Relaxed structures: P63/mmc Zr(10-10) on I23 Bi12GeO20(100)

6 cells of Zr(10-10) on 1 of Bi12GeO20(100), with [0001] along [001]; the film is strained by +4.2% and −1.6% in the plane and −1.3% along its normal. The learned potential PET-MAD placed the film on the substrate, for up to three pairs of terminations. DFT then relaxed up to 6 Å on each side of the interface, with the rest of the substrate held and the rest of the film rigid, and the same atoms of each slab alone.

The interface (Bi48Ge4O80Zr60), relaxed in r2SCAN+rVV10:
192
Lattice="10.1127 0 0 0 10.1127 0 0 0 46.08" pbc="T T F"
O 3.459 5.045 6.673
O 6.66 5.066 6.676
Bi 5 3.392 7.13
Bi 5.116 6.715 7.13
Bi 6.849 0.262 7.175
Bi 3.261 9.844 7.178
O 7.903 2.098 7.499
O 2.202 8.006 7.494
O 0.222 3.726 7.63
O 9.889 6.387 7.63
O 5.136 1.267 7.821
O 4.972 8.838 7.826
Bi 1.959 4.95 8.176
Bi 8.158 5.164 8.182
Bi 9.818 1.906 8.442
O 3.146 3.088 8.378
O 6.968 7.024 8.382
Bi 0.289 8.207 8.443
O 2.481 0.173 9.044
O 7.629 9.938 9.043
O 5.867 3.922 9.142
O 4.243 6.187 9.14
Bi 3.268 1.909 10.176
O 8.792 2.553 10.216
Ge 5.055 5.056 10.239
O 1.318 7.559 10.214
Bi 6.843 8.205 10.176
Bi 6.854 1.759 10.479
O 1.328 2.568 10.462
O 8.782 7.541 10.466
Bi 3.256 8.353 10.479
O 3.977 4.139 11.269
O 6.13 5.974 11.272
O 7.649 0.158 11.703
O 2.467 9.956 11.701
Bi 0.152 1.771 12.14
Bi 8.288 4.904 12.086
Bi 1.825 5.208 12.086
Bi 9.961 8.342 12.14
O 7.036 3.077 12.295
O 3.077 7.036 12.295
O 4.934 1.349 12.815
O 5.179 8.764 12.815
O 9.99 3.708 12.872
O 0.123 6.405 12.872
O 1.98 1.98 13.392
O 8.133 8.133 13.392
Bi 5.208 3.286 13.547
Bi 4.904 6.827 13.547
Bi 3.231 0.152 13.601
Bi 6.881 9.961 13.601
O 2.557 4.934 14.023
O 7.556 5.179 14.023
O 9.09 1.023 14.349
O 1.023 9.09 14.349
O 6.405 2.5 15.249
Bi 1.771 3.231 15.22
Bi 8.342 6.881 15.22
O 3.708 7.613 15.249
Ge 0 0 15.372
O 3.708 2.5 15.494
Bi 8.342 3.231 15.524
Bi 1.771 6.881 15.524
O 6.405 7.613 15.494
O 1.023 1.023 16.395
O 9.09 9.09 16.395
O 7.556 4.934 16.72
O 2.557 5.179 16.72
Bi 6.881 0.152 17.142
Bi 3.231 9.961 17.142
Bi 4.904 3.286 17.197
Bi 5.208 6.827 17.197
O 8.133 1.98 17.351
O 1.98 8.133 17.351
O 5.179 1.349 17.928
O 0.123 3.708 17.872
O 9.99 6.405 17.872
O 4.934 8.764 17.928
O 3.077 3.077 18.448
O 7.036 7.036 18.448
Bi 9.961 1.771 18.603
Bi 0.152 8.342 18.603
Bi 1.825 4.904 18.657
Bi 8.288 5.208 18.657
O 2.5 0.123 19.079
O 7.613 9.99 19.079
O 6.079 4.033 19.405
O 4.033 6.079 19.405
Bi 3.286 1.825 20.276
O 8.764 2.557 20.305
O 1.349 7.556 20.305
Bi 6.827 8.288 20.276
Ge 5.056 5.056 20.428
Bi 6.827 1.825 20.58
O 1.349 2.557 20.551
O 8.764 7.556 20.551
Bi 3.286 8.288 20.58
O 5.986 6.14 21.503
O 4.193 3.99 21.554
O 7.597 0.146 21.767
O 2.522 9.972 21.812
Bi 8.391 4.955 22.101
Bi 0.261 1.784 22.305
O 7.102 3.099 22.309
Bi 9.902 8.271 22.282
O 3.215 6.896 22.408
O 9.977 3.741 22.832
O 0.101 6.294 22.84
O 4.99 1.342 22.997
Bi 1.885 4.94 23.012
O 5.196 8.818 22.995
O 2.148 2.203 23.297
Bi 5.051 6.783 23.449
O 8.039 8.102 23.412
Bi 5.366 3.338 23.486
Bi 3.135 0.366 23.738
Bi 6.896 9.898 23.701
O 7.341 5.271 23.92
O 0.795 9.728 24.397
O 3.597 4.874 24.75
O 9.18 1.691 24.754
Bi 8.514 6.294 25.425
Ge 9.963 0.39 25.598
Bi 0.67 4.359 25.823
Bi 7.534 2.823 25.926
Bi 1.691 7.536 26.091
O 8.655 9.685 26.608
O 2.944 2.495 26.723
Zr 3.796 4.607 26.651
O 5.142 9.633 26.674
O 5.101 6.228 26.889
O 0.67 0.923 27.186
O 5.292 3.252 27.157
Zr 4.419 1.309 27.393
Zr 4.159 8.024 27.527
Zr 9.167 7.979 27.831
Zr 8.957 4.487 28.136
Zr 8.794 1.148 28.237
Zr 1.537 2.699 28.26
Zr 6.59 6.276 28.302
Zr 6.564 9.36 28.399
Zr 1.433 9.538 28.622
Zr 1.511 5.908 28.69
Zr 6.489 3.129 28.849
Zr 3.92 9.809 30.323
Zr 3.943 6.117 30.444
Zr 3.827 2.935 30.567
Zr 9.186 2.88 30.618
Zr 8.879 6.325 30.567
Zr 8.985 9.46 30.593
Zr 6.51 1.15 31.183
Zr 1.403 1.037 31.35
Zr 1.477 7.856 31.303
Zr 6.327 7.977 31.295
Zr 6.476 4.545 31.425
Zr 1.383 4.622 31.396
Zr 3.933 1.182 33.287
Zr 8.989 1.182 33.287
Zr 3.933 4.553 33.287
Zr 8.989 4.553 33.287
Zr 3.933 7.924 33.287
Zr 8.989 7.924 33.287
Zr 1.404 2.872 34.135
Zr 6.46 2.872 34.135
Zr 1.404 6.243 34.135
Zr 6.46 6.243 34.135
Zr 1.404 9.614 34.135
Zr 6.46 9.614 34.135
Zr 3.931 2.861 36.076
Zr 8.987 2.861 36.076
Zr 3.931 6.232 36.076
Zr 8.987 6.232 36.076
Zr 3.931 9.603 36.076
Zr 8.987 9.603 36.076
Zr 1.402 1.178 36.825
Zr 6.458 1.178 36.825
Zr 1.402 4.549 36.825
Zr 6.458 4.549 36.825
Zr 1.402 7.92 36.825
Zr 6.458 7.92 36.825
Zr 3.938 1.168 38.72
Zr 8.994 1.168 38.72
Zr 3.938 4.539 38.72
Zr 8.994 4.539 38.72
Zr 3.938 7.91 38.72
Zr 8.994 7.91 38.72
Zr 1.412 2.858 39.4
Zr 6.469 2.858 39.4
Zr 1.412 6.229 39.4
Zr 6.469 6.229 39.4
Zr 1.412 9.6 39.4
Zr 6.469 9.6 39.4

The strained slab of P63/mmc Zr(10-10) alone (Zr60), relaxed in r2SCAN+rVV10:
60
Lattice="10.1127 0 0 0 10.1127 0 0 0 25.6" pbc="T T F"
Zr 3.862 1.193 6.933
Zr 8.919 1.193 6.933
Zr 3.862 4.564 6.933
Zr 8.919 4.564 6.933
Zr 3.862 7.935 6.933
Zr 8.919 7.935 6.933
Zr 1.333 2.879 7.729
Zr 6.389 2.879 7.729
Zr 1.333 6.25 7.729
Zr 6.389 6.25 7.729
Zr 1.333 9.621 7.729
Zr 6.389 9.621 7.729
Zr 3.86 2.879 9.638
Zr 8.916 2.879 9.638
Zr 3.86 6.25 9.638
Zr 8.916 6.25 9.638
Zr 3.86 9.621 9.638
Zr 8.916 9.621 9.638
Zr 1.331 1.195 10.437
Zr 6.388 1.195 10.437
Zr 1.331 4.566 10.437
Zr 6.388 4.566 10.437
Zr 1.331 7.936 10.437
Zr 6.388 7.936 10.437
Zr 3.86 1.193 12.375
Zr 8.917 1.193 12.375
Zr 3.86 4.564 12.375
Zr 8.917 4.564 12.375
Zr 3.86 7.935 12.375
Zr 8.917 7.935 12.375
Zr 1.331 2.883 13.223
Zr 6.388 2.883 13.223
Zr 1.331 6.253 13.223
Zr 6.388 6.253 13.223
Zr 1.331 9.624 13.223
Zr 6.388 9.624 13.223
Zr 3.858 2.872 15.164
Zr 8.914 2.872 15.164
Zr 3.858 6.243 15.164
Zr 8.914 6.243 15.164
Zr 3.858 9.614 15.164
Zr 8.914 9.614 15.164
Zr 1.329 1.189 15.913
Zr 6.385 1.189 15.913
Zr 1.329 4.56 15.913
Zr 6.385 4.56 15.913
Zr 1.329 7.931 15.913
Zr 6.385 7.931 15.913
Zr 3.865 1.179 17.808
Zr 8.921 1.179 17.808
Zr 3.865 4.55 17.808
Zr 8.921 4.55 17.808
Zr 3.865 7.921 17.808
Zr 8.921 7.921 17.808
Zr 1.34 2.869 18.489
Zr 6.396 2.869 18.489
Zr 1.34 6.24 18.489
Zr 6.396 6.24 18.489
Zr 1.34 9.611 18.489
Zr 6.396 9.611 18.489

The interface (Bi48Ge4O80Zr60), relaxed in r2SCAN+rVV10:
192
Lattice="10.1127 0 0 0 10.1127 0 0 0 48" pbc="T T F"
O 8.972 1.001 7.251
O 1.145 9.11 7.255
Ge 0.001 0 8.09
O 6.221 2.245 8.146
Bi 8.149 2.859 8.088
Bi 1.971 7.251 8.083
O 3.896 7.87 8.153
Bi 1.538 3.21 8.47
Bi 8.581 6.895 8.47
O 3.36 2.311 8.656
O 6.755 7.786 8.655
O 0.919 1.095 9.162
O 9.195 9.016 9.16
O 7.653 5.002 9.318
O 2.462 5.104 9.317
Bi 4.951 3.212 9.731
Bi 5.166 6.891 9.735
Bi 6.803 0.087 9.781
Bi 3.314 10.018 9.782
O 8.195 2.045 10.065
O 1.918 8.063 10.062
O 0.509 3.506 10.403
O 9.601 6.607 10.405
O 5.13 1.319 10.65
O 4.985 8.787 10.652
Bi 9.955 1.7 11.332
Bi 0.159 8.413 11.331
O 3.253 3.267 11.356
Bi 2.003 4.959 11.377
Bi 8.112 5.151 11.379
O 6.859 6.84 11.358
O 2.491 0.169 11.732
O 7.625 9.943 11.731
O 6.146 4.064 12.142
O 3.967 6.046 12.139
Bi 3.286 1.825 12.981
O 8.764 2.557 13.01
O 1.349 7.556 13.01
Bi 6.827 8.288 12.981
Ge 5.056 5.056 13.133
Bi 6.827 1.825 13.285
O 1.349 2.557 13.255
O 8.764 7.556 13.255
Bi 3.286 8.288 13.285
O 4.033 4.033 14.156
O 6.079 6.079 14.156
O 7.613 0.123 14.482
O 2.5 9.99 14.482
Bi 8.288 4.904 14.903
Bi 1.825 5.208 14.903
Bi 0.152 1.771 14.958
Bi 9.961 8.342 14.958
O 7.036 3.077 15.113
O 3.077 7.036 15.113
O 4.934 1.349 15.633
O 5.179 8.764 15.633
O 9.99 3.708 15.689
O 0.123 6.405 15.689
O 1.98 1.98 16.21
O 8.133 8.133 16.21
Bi 3.231 0.152 16.419
Bi 5.208 3.286 16.364
Bi 4.904 6.827 16.364
Bi 6.881 9.961 16.419
O 2.557 4.934 16.841
O 7.556 5.179 16.841
O 9.09 1.023 17.166
O 1.023 9.09 17.166
Bi 1.771 3.231 18.037
Bi 8.342 6.881 18.037
O 6.405 2.5 18.067
O 3.708 7.613 18.067
Ge 0 0 18.189
O 3.708 2.5 18.312
Bi 8.342 3.231 18.341
Bi 1.771 6.881 18.341
O 6.405 7.613 18.312
O 1.023 1.023 19.212
O 9.09 9.09 19.212
O 7.556 4.934 19.538
O 2.557 5.179 19.538
Bi 6.881 0.152 19.96
Bi 4.904 3.286 20.014
Bi 5.208 6.827 20.014
Bi 3.231 9.961 19.96
O 8.133 1.98 20.169
O 1.98 8.133 20.169
O 5.179 1.349 20.746
O 0.123 3.708 20.689
O 9.99 6.405 20.689
O 4.934 8.764 20.746
O 3.077 3.077 21.266
O 7.036 7.036 21.266
Bi 9.961 1.771 21.421
Bi 0.152 8.342 21.421
Bi 1.825 4.904 21.475
Bi 8.288 5.208 21.475
O 2.511 0.146 21.912
O 7.49 9.96 21.924
O 6.063 3.812 22.191
O 4.33 6.171 22.209
O 8.702 2.502 23.039
Bi 6.695 8.216 23.01
O 1.373 7.445 23.108
Bi 3.241 2.201 23.205
Ge 5.168 4.986 23.162
O 8.7 7.65 23.301
O 1.292 2.963 23.417
Bi 6.806 1.638 23.542
Bi 2.617 8.984 23.666
O 0.822 10.055 23.999
O 3.983 4.073 24.1
O 6.435 5.814 24.128
O 7.957 0.013 24.546
Bi 9.823 2.411 24.909
O 9.508 4.625 24.981
Bi 9.498 8.691 25.009
Bi 1.479 5.285 25.282
O 7.489 2.669 25.436
O 5.417 0.629 25.621
Bi 7.497 5.121 25.888
Bi 3.814 1.854 26.488
O 1.397 3.502 26.536
O 7.937 7.228 26.529
O 0.705 6.688 26.662
Bi 7.173 0.766 26.824
Bi 2.101 9.663 27.123
Bi 4.186 5.681 27.332
O 9.606 1.864 28.174
O 6.233 9.142 28.332
Zr 7.904 7.893 28.365
Zr 1.145 3.053 28.452
O 6.424 3.97 28.53
Zr 1.159 7.277 28.461
O 1.204 5.134 28.914
Zr 4.619 8.06 28.961
Zr 8.024 2.843 29.127
Zr 4.788 2.894 29.144
Zr 9.89 0.212 29.459
Zr 2.855 0.472 29.798
Zr 6.396 5.58 29.826
Zr 6.444 0.403 29.958
Zr 2.913 5.296 30.114
Zr 9.637 5.198 30.177
Zr 9.53 7.873 31.385
Zr 2.813 7.909 31.628
Zr 6.254 7.849 31.823
Zr 9.663 2.744 31.873
Zr 2.776 2.82 31.85
Zr 6.265 2.826 31.95
Zr 1.19 0.208 32.612
Zr 4.563 0.276 32.572
Zr 7.984 0.252 32.628
Zr 1.174 5.414 32.747
Zr 4.558 5.358 32.682
Zr 7.976 5.355 32.724
Zr 1.171 2.815 34.584
Zr 4.542 2.815 34.584
Zr 7.913 2.815 34.584
Zr 1.171 7.872 34.584
Zr 4.542 7.872 34.584
Zr 7.913 7.872 34.584
Zr 2.861 0.286 35.432
Zr 6.232 0.286 35.432
Zr 9.603 0.286 35.432
Zr 2.861 5.343 35.432
Zr 6.232 5.343 35.432
Zr 9.603 5.343 35.432
Zr 2.851 2.813 37.373
Zr 6.222 2.813 37.373
Zr 9.592 2.813 37.373
Zr 2.851 7.869 37.373
Zr 6.222 7.869 37.373
Zr 9.592 7.869 37.373
Zr 1.168 0.284 38.122
Zr 4.539 0.284 38.122
Zr 7.91 0.284 38.122
Zr 1.168 5.34 38.122
Zr 4.539 5.34 38.122
Zr 7.91 5.34 38.122
Zr 1.157 2.82 40.017
Zr 4.528 2.82 40.017
Zr 7.899 2.82 40.017
Zr 1.157 7.877 40.017
Zr 4.528 7.877 40.017
Zr 7.899 7.877 40.017
Zr 2.848 0.295 40.697
Zr 6.218 0.295 40.697
Zr 9.589 0.295 40.697
Zr 2.848 5.351 40.697
Zr 6.218 5.351 40.697
Zr 9.589 5.351 40.697
